Relaxed structures from a DFT study of interstitial W at the 30° Shockley partial in Si (Fd-3m)

They can include metastable forms and reference structures, such as a clean host or a free molecule. Learned potentials proposed many of the starting structures, and made any amorphous part.

The defect in the dipole's cell (Si576W), relaxed in r2SCAN:
577
Lattice="20.5541 -18.8822 0.9265 19.5229 18.8822 -0.7957 0 0 15.3992" pbc="T T T"
Si 11.991 9.032 -0.308
Si 27.568 9.827 -0.266
Si 25.384 6.672 -0.177
Si 25.363 9.021 -0.183
Si 14.232 9.811 -0.196
Si 14.255 12.179 -0.169
Si 21.023 2.743 -0.05
Si 16.553 3.531 -0.086
Si 23.23 3.535 -0.082
Si 16.502 5.887 -0.149
Si 23.173 5.886 -0.13
Si 18.727 6.667 -0.123
Si 18.708 9.024 -0.135
Si 20.931 9.806 -0.133
Si 20.939 12.162 -0.101
Si 23.158 12.949 -0.129
Si 16.498 12.953 -0.108
Si 23.193 15.305 -0.062
Si 16.553 15.313 -0.031
Si 18.797 16.106 -0.01
Si 12.38 -0.412 0.14
Si 14.553 0.387 0.067
Si 21.122 0.389 0.054
Si 12.422 -2.779 0.265
Si 28.086 -6.672 0.398
Si 10.289 -6.034 0.435
Si 10.284 -3.726 0.436
Si 30.37 -3.47 0.402
Si 30.324 -5.861 0.518
Si 8.048 -6.724 0.555
Si 5.877 -2.773 0.673
Si 32.62 -2.708 0.847
Si 5.951 -0.393 0.851
Si 3.786 0.409 0.943
Si 39.548 -0.408 1.071
Si 37.356 0.397 1.124
Si 4.064 2.764 1.165
Si 6.332 3.529 1.245
Si 32.817 -0.363 1.284
Si 6.377 5.894 1.32
Si 33.111 3.606 1.432
Si 33.132 5.946 1.478
Si 8.627 6.645 1.519
Si 30.902 2.863 1.642
Si 28.703 6.722 1.605
Si 28.689 9.059 1.63
Si 10.874 9.844 1.592
Si 9.185 -0.625 1.717
Si 10.951 2.692 1.681
Si 13.137 5.878 1.683
Si 26.509 5.9 1.738
Si 15.357 9.03 1.742
Si 24.355 2.746 1.839
Si 13.175 3.515 1.762
Si 26.552 3.544 1.783
Si 19.844 5.881 1.81
Si 15.368 6.668 1.76
Si 22.062 6.662 1.798
Si 22.039 9.016 1.789
Si 17.589 9.81 1.787
Si 24.254 9.8 1.751
Si 24.254 12.149 1.777
Si 17.605 12.169 1.818
Si 19.835 12.953 1.832
Si 28.805 -0.38 1.877
Si 24.494 0.395 1.897
Si 17.682 2.743 1.861
Si 19.9 3.526 1.865
Si 19.885 15.311 1.906
Si 22.11 16.107 1.886
Si 15.599 -0.4 2.041
Si 22.284 -0.393 1.969
Si 11.246 0.366 2.037
Si 17.805 0.391 2.001
Si 17.963 -16.116 2.097
Si 20.189 -15.321 2.08
Si 26.829 -3.562 2.115
Si 20.177 -3.533 2.108
Si 15.725 -2.754 2.126
Si 22.394 -2.745 2.099
Si 20.238 -12.964 2.151
Si 15.822 -12.157 2.204
Si 22.468 -12.182 2.168
Si 15.823 -9.807 2.229
Si 22.484 -9.824 2.195
Si 18.04 -9.025 2.192
Si 24.716 -9.048 2.243
Si 18.018 -6.672 2.178
Si 24.709 -6.688 2.216
Si 13.572 -5.905 2.242
Si 20.237 -5.889 2.167
Si 13.527 -3.552 2.191
Si 29.124 -2.771 2.2
Si 11.389 -9.063 2.348
Si 26.938 -5.907 2.292
Si 9.169 -2.884 2.328
Si 30.868 0.602 2.259
Si 29.202 -9.855 2.402
Si 11.376 -6.725 2.37
Si 31.443 -6.651 2.493
Si 6.942 -5.956 2.501
Si 6.961 -3.618 2.548
Si 33.695 -5.901 2.675
Si 7.256 0.364 2.699
Si 33.734 -3.536 2.767
Si 36.006 -2.772 2.83
Si 2.714 -0.406 2.862
Si 0.523 0.399 2.915
Si 36.283 -0.417 3.044
Si 34.122 0.392 3.132
Si 7.477 2.705 3.152
Si 34.201 2.771 3.308
Si 32.037 6.727 3.424
Si 9.748 3.431 3.537
Si 29.83 3.741 3.54
Si 9.754 5.822 3.479
Si 29.796 6.046 3.542
Si 11.993 9.026 3.54
Si 11.989 6.646 3.581
Si 27.583 9.811 3.585
Si 14.319 2.735 3.728
Si 27.678 2.848 3.739
Si 16.495 5.883 3.701
Si 23.185 5.878 3.72
Si 18.722 6.665 3.727
Si 25.393 6.675 3.67
Si 18.706 9.023 3.713
Si 25.369 9.025 3.664
Si 14.23 9.814 3.655
Si 20.931 9.807 3.716
Si 14.251 12.184 3.684
Si 20.944 12.164 3.745
Si 16.493 12.955 3.746
Si 23.166 12.951 3.718
Si 25.55 -0.401 3.842
Si 27.716 0.512 3.772
Si 21.031 2.742 3.797
Si 16.545 3.525 3.766
Si 23.241 3.522 3.767
Si 16.546 15.315 3.827
Si 23.213 15.309 3.782
Si 18.786 16.107 3.845
Si 18.962 -0.394 3.916
Si 14.44 0.385 3.948
Si 21.168 0.389 3.891
Si 21.274 -16.115 3.998
Si 16.884 -15.31 4.045
Si 23.517 -15.322 4.023
Si 25.662 -2.83 4.041
Si 19.057 -2.747 4.024
W 27.859 -1.891 4.008
Si 12.227 -0.429 4.046
Si 16.919 -12.955 4.111
Si 23.576 -12.963 4.096
Si 19.138 -12.171 4.085
Si 19.147 -9.814 4.114
Si 21.372 -9.035 4.118
Si 21.352 -6.678 4.102
Si 16.907 -5.889 4.104
Si 23.587 -5.917 4.134
Si 23.458 -3.56 4.08
Si 16.85 -3.538 4.05
Si 12.415 -2.775 4.122
Si 25.818 -12.189 4.162
Si 12.514 -9.826 4.244
Si 25.844 -9.822 4.183
Si 14.718 -9.024 4.164
Si 14.696 -6.676 4.155
Si 28.09 -6.668 4.244
Si 28.085 -9.045 4.298
Si 10.245 -5.914 4.293
Si 10.224 -3.554 4.3
Si 30.329 -3.438 4.301
Si 8.046 -6.725 4.408
Si 30.309 -5.827 4.377
Si 5.917 -2.792 4.514
Si 6.13 -0.431 4.637
Si 32.604 -2.707 4.679
Si 3.922 0.391 4.747
Si 30.919 0.637 4.702
Si 32.971 -0.378 5.027
Si 39.488 -0.406 4.96
Si 37.295 0.398 5.026
Si 4.082 2.755 5.004
Si 6.346 3.518 5.078
Si 6.386 5.886 5.161
Si 33.143 3.621 5.257
Si 33.145 5.957 5.326
Si 30.945 2.878 5.376
Si 8.632 6.643 5.364
Si 10.875 9.838 5.435
Si 10.922 2.679 5.545
Si 13.128 5.866 5.536
Si 28.699 6.723 5.508
Si 28.689 9.06 5.506
Si 13.159 3.499 5.616
Si 26.499 5.909 5.597
Si 15.361 6.66 5.61
Si 22.064 6.661 5.643
Si 15.355 9.024 5.589
Si 22.038 9.015 5.635
Si 17.589 9.805 5.635
Si 24.253 9.798 5.6
Si 24.249 12.146 5.63
Si 17.687 2.745 5.707
Si 24.35 2.723 5.696
Si 19.903 3.527 5.711
Si 26.533 3.557 5.665
Si 19.846 5.881 5.656
Si 17.61 12.164 5.664
Si 19.84 12.952 5.678
Si 19.893 15.309 5.748
Si 22.121 16.107 5.726
Si 15.634 -0.401 5.844
Si 22.266 -0.396 5.843
Si 29.072 -0.402 5.785
Si 17.831 0.393 5.82
Si 24.481 0.363 5.798
Si 20.182 -15.317 5.937
Si 17.953 -16.114 5.957
Si 20.237 -12.958 6.004
Si 22.468 -12.171 6.021
Si 22.494 -9.81 6.048
Si 18.041 -9.023 6.044
Si 18.017 -6.67 6.032
Si 20.235 -5.89 6.022
Si 13.534 -3.556 6.04
Si 20.165 -3.536 5.967
Si 15.731 -2.754 5.968
Si 22.375 -2.745 5.995
Si 11.089 0.347 5.987
Si 15.83 -12.15 6.051
Si 15.826 -9.802 6.08
Si 24.73 -9.029 6.097
Si 24.739 -6.662 6.076
Si 13.577 -5.908 6.084
Si 26.98 -5.868 6.139
Si 26.997 -3.503 6.078
Si 11.39 -9.066 6.174
Si 11.38 -6.73 6.172
Si 29.237 -2.684 6.235
Si 29.202 -9.857 6.252
Si 31.442 -6.662 6.33
Si 9.142 -2.874 6.306
Si 6.936 -5.959 6.355
Si 6.941 -3.622 6.426
Si 33.686 -5.895 6.526
Si 33.721 -3.525 6.612
Si 35.987 -2.763 6.682
Si 2.775 -0.405 6.658
Si 0.582 0.398 6.724
Si 7.089 0.393 6.652
Si 36.144 -0.398 6.935
Si 9.14 -0.622 6.961
Si 33.936 0.426 7.047
Si 7.448 2.722 7.022
Si 34.16 2.787 7.171
Si 9.746 5.827 7.332
Si 32.032 6.719 7.273
Si 9.733 3.439 7.393
Si 29.853 3.547 7.381
Si 29.833 5.907 7.388
Si 11.985 6.646 7.432
Si 11.993 9.025 7.387
Si 27.567 9.826 7.435
Si 16.501 5.888 7.549
Si 25.382 6.675 7.526
Si 25.361 9.023 7.516
Si 14.232 9.81 7.501
Si 14.256 12.178 7.524
Si 27.841 0.416 7.634
Si 14.332 2.735 7.574
Si 21.021 2.74 7.649
Si 27.665 2.763 7.566
Si 16.551 3.532 7.612
Si 23.231 3.52 7.615
Si 23.176 5.876 7.567
Si 18.726 6.667 7.575
Si 18.707 9.024 7.563
Si 20.931 9.806 7.565
Si 20.938 12.163 7.596
Si 23.158 12.95 7.569
Si 16.499 12.953 7.589
Si 23.192 15.306 7.636
Si 25.638 -0.395 7.718
Si 21.129 0.387 7.75
Si 16.555 15.313 7.663
Si 18.798 16.106 7.686
Si 21.288 -16.116 7.841
Si 12.38 -0.412 7.838
Si 18.921 -0.397 7.774
Si 14.552 0.388 7.765
Si 16.863 -15.316 7.902
Si 23.528 -15.324 7.863
Si 23.581 -12.965 7.94
Si 19.133 -12.172 7.937
Si 16.836 -3.537 7.904
Si 23.55 -3.533 7.91
Si 19.043 -2.75 7.879
Si 25.778 -2.737 7.924
Si 16.91 -12.957 7.964
Si 25.824 -12.197 8.006
Si 19.149 -9.814 7.964
Si 25.848 -9.829 8.032
Si 14.709 -9.031 8.015
Si 21.374 -9.03 7.968
Si 14.684 -6.682 8.008
Si 21.362 -6.672 7.95
Si 16.895 -5.89 7.956
Si 23.59 -5.891 7.977
Si 12.421 -2.779 7.964
Si 12.495 -9.817 8.095
Si 28.095 -6.67 8.102
Si 10.288 -6.035 8.135
Si 10.282 -3.727 8.135
Si 28.086 -9.049 8.151
Si 30.336 -5.874 8.237
Si 30.373 -3.499 8.206
Si 8.048 -6.725 8.255
Si 5.876 -2.774 8.372
Si 5.95 -0.393 8.55
Si 32.621 -2.726 8.56
Si 3.785 0.408 8.642
Si 39.546 -0.408 8.769
Si 37.355 0.397 8.822
Si 4.063 2.763 8.864
Si 6.332 3.527 8.944
Si 32.817 -0.378 8.987
Si 6.377 5.891 9.02
Si 33.115 3.611 9.136
Si 33.134 5.949 9.18
Si 8.627 6.642 9.22
Si 28.7 6.72 9.308
Si 28.688 9.057 9.331
Si 10.882 9.823 9.294
Si 9.185 -0.625 9.417
Si 10.951 2.692 9.38
Si 30.908 2.874 9.352
Si 13.138 5.876 9.383
Si 26.505 5.898 9.437
Si 15.357 9.03 9.44
Si 24.352 2.742 9.543
Si 13.175 3.514 9.462
Si 26.549 3.545 9.489
Si 19.843 5.881 9.508
Si 15.368 6.667 9.459
Si 22.061 6.662 9.493
Si 22.038 9.016 9.485
Si 17.59 9.809 9.485
Si 24.252 9.803 9.45
Si 17.606 12.169 9.516
Si 24.252 12.151 9.476
Si 19.836 12.953 9.531
Si 28.825 -0.377 9.64
Si 24.477 0.388 9.622
Si 17.68 2.744 9.559
Si 19.897 3.527 9.563
Si 19.885 15.31 9.604
Si 22.111 16.106 9.585
Si 15.597 -0.4 9.738
Si 22.273 -0.401 9.67
Si 11.246 0.366 9.736
Si 17.803 0.392 9.696
Si 17.964 -16.116 9.798
Si 20.189 -15.32 9.78
Si 20.181 -3.535 9.806
Si 15.72 -2.753 9.825
Si 22.4 -2.753 9.809
Si 20.24 -12.962 9.851
Si 15.823 -12.156 9.905
Si 22.47 -12.179 9.867
Si 15.824 -9.807 9.929
Si 22.488 -9.819 9.896
Si 18.04 -9.025 9.891
Si 24.721 -9.041 9.943
Si 18.018 -6.672 9.877
Si 24.712 -6.679 9.92
Si 13.571 -5.905 9.941
Si 20.236 -5.889 9.866
Si 13.523 -3.552 9.89
Si 26.903 -3.528 9.899
Si 11.388 -9.063 10.048
Si 26.943 -5.891 9.993
Si 9.169 -2.884 10.027
Si 29.126 -2.706 10.007
Si 30.887 0.613 9.96
Si 29.204 -9.859 10.105
Si 11.375 -6.726 10.07
Si 31.461 -6.683 10.188
Si 6.942 -5.956 10.2
Si 6.96 -3.618 10.247
Si 33.705 -5.911 10.373
Si 7.255 0.364 10.398
Si 33.763 -3.546 10.46
Si 36.023 -2.775 10.531
Si 2.714 -0.407 10.56
Si 0.523 0.398 10.613
Si 36.288 -0.418 10.743
Si 34.123 0.383 10.832
Si 7.477 2.703 10.852
Si 34.199 2.765 11.01
Si 32.027 6.718 11.124
Si 9.748 3.428 11.237
Si 29.791 3.717 11.241
Si 9.755 5.818 11.178
Si 29.788 6.026 11.243
Si 11.999 9.016 11.244
Si 11.991 6.639 11.284
Si 27.582 9.812 11.284
Si 14.319 2.736 11.429
Si 27.652 2.769 11.414
Si 16.496 5.884 11.401
Si 23.181 5.885 11.416
Si 18.722 6.666 11.426
Si 25.391 6.68 11.367
Si 18.706 9.023 11.413
Si 25.367 9.028 11.363
Si 14.234 9.809 11.357
Si 20.93 9.807 11.414
Si 14.256 12.178 11.384
Si 20.944 12.165 11.444
Si 16.498 12.952 11.447
Si 23.166 12.951 11.418
Si 27.695 0.4 11.535
Si 21.025 2.743 11.495
Si 16.545 3.526 11.466
Si 23.232 3.532 11.462
Si 16.555 15.312 11.528
Si 23.213 15.309 11.482
Si 18.792 16.106 11.547
Si 18.953 -0.395 11.612
Si 25.523 -0.402 11.593
Si 14.441 0.386 11.647
Si 21.155 0.391 11.588
Si 21.275 -16.116 11.697
Si 16.883 -15.314 11.746
Si 23.517 -15.323 11.722
Si 16.845 -3.54 11.747
Si 19.05 -2.749 11.717
Si 12.227 -0.429 11.746
Si 16.918 -12.957 11.811
Si 23.576 -12.963 11.796
Si 19.137 -12.172 11.785
Si 19.146 -9.815 11.813
Si 21.37 -9.034 11.817
Si 21.351 -6.677 11.8
Si 16.903 -5.892 11.802
Si 23.576 -5.898 11.827
Si 23.522 -3.542 11.758
Si 12.414 -2.775 11.822
Si 25.742 -2.749 11.783
Si 25.818 -12.19 11.861
Si 12.509 -9.833 11.944
Si 25.845 -9.822 11.882
Si 14.714 -9.028 11.863
Si 14.693 -6.679 11.854
Si 28.093 -6.662 11.948
Si 28.085 -9.043 11.999
Si 10.245 -5.914 11.992
Si 10.224 -3.553 12
Si 30.343 -3.452 11.993
Si 8.046 -6.724 12.107
Si 30.331 -5.844 12.058
Si 5.916 -2.792 12.214
Si 6.13 -0.43 12.337
Si 32.629 -2.734 12.369
Si 3.922 0.391 12.446
Si 30.931 0.611 12.416
Si 32.983 -0.402 12.73
Si 39.491 -0.407 12.66
Si 37.299 0.397 12.725
Si 4.082 2.754 12.703
Si 6.346 3.517 12.777
Si 6.386 5.885 12.86
Si 33.133 3.614 12.955
Si 33.14 5.951 13.024
Si 30.932 2.864 13.07
Si 8.633 6.64 13.063
Si 10.876 9.835 13.135
Si 10.923 2.678 13.246
Si 13.129 5.865 13.24
Si 28.696 6.723 13.205
Si 28.688 9.06 13.204
Si 13.16 3.498 13.319
Si 26.536 3.556 13.331
Si 26.497 5.906 13.289
Si 15.363 6.659 13.312
Si 22.062 6.666 13.341
Si 15.357 9.022 13.292
Si 22.037 9.018 13.335
Si 17.59 9.804 13.337
Si 24.253 9.798 13.3
Si 24.249 12.146 13.331
Si 28.982 -0.355 13.389
Si 17.687 2.745 13.407
Si 24.34 2.751 13.395
Si 19.902 3.529 13.411
Si 19.846 5.883 13.356
Si 17.611 12.163 13.366
Si 19.841 12.951 13.38
Si 22.122 16.107 13.428
Si 15.633 -0.401 13.545
Si 22.238 -0.401 13.543
Si 17.829 0.393 13.52
Si 24.43 0.397 13.5
Si 19.895 15.308 13.451
Si 20.182 -15.319 13.637
Si 17.954 -16.116 13.656
Si 20.235 -12.961 13.704
Si 15.826 -12.154 13.75
Si 22.465 -12.175 13.72
Si 22.487 -9.815 13.746
Si 18.038 -9.026 13.742
Si 18.013 -6.673 13.731
Si 20.23 -5.892 13.718
Si 13.534 -3.556 13.739
Si 20.163 -3.537 13.654
Si 26.907 -3.514 13.741
Si 15.731 -2.754 13.667
Si 22.372 -2.754 13.654
Si 11.09 0.347 13.687
Si 15.823 -9.806 13.779
Si 24.721 -9.036 13.794
Si 24.715 -6.673 13.767
Si 13.577 -5.908 13.784
Si 26.949 -5.882 13.842
Si 29.141 -2.687 13.831
Si 29.204 -9.861 13.949
Si 11.388 -9.066 13.873
Si 11.38 -6.73 13.871
Si 31.448 -6.664 14.023
Si 9.142 -2.874 14.006
Si 6.935 -5.958 14.055
Si 6.941 -3.622 14.126
Si 33.692 -5.9 14.228
Si 33.733 -3.531 14.312
Si 35.995 -2.765 14.384
Si 2.776 -0.405 14.359
Si 0.583 0.398 14.425
Si 7.09 0.393 14.352
Si 36.151 -0.4 14.637
Si 9.141 -0.622 14.661
Si 33.943 0.423 14.743
Si 7.448 2.723 14.722
Si 34.159 2.784 14.866
Si 9.747 5.828 15.032
Si 32.03 6.717 14.971
Si 9.733 3.44 15.093
Si 29.847 3.544 15.073
Si 29.831 5.906 15.083
Si 11.984 6.65 15.133
Si 27.653 2.772 15.245
Si 27.815 0.429 15.308
Si 14.333 2.734 15.275
Si 25.615 -0.394 15.385
Si 21.289 -16.116 15.541
Si 18.917 -0.397 15.477
Si 16.862 -15.317 15.6
Si 23.529 -15.325 15.563
Si 23.581 -12.966 15.639
Si 19.131 -12.174 15.637
Si 21.355 -6.676 15.648
Si 16.84 -3.537 15.602
Si 23.51 -3.539 15.587
Si 19.047 -2.75 15.573
Si 25.718 -2.737 15.597
Si 16.909 -12.959 15.663
Si 25.824 -12.196 15.705
Si 19.145 -9.817 15.663
Si 25.845 -9.828 15.729
Si 14.708 -9.032 15.714
Si 21.369 -9.034 15.667
Si 14.684 -6.682 15.707
Si 16.895 -5.891 15.655
Si 23.58 -5.896 15.675
Si 12.494 -9.818 15.793
Si 28.086 -9.051 15.844
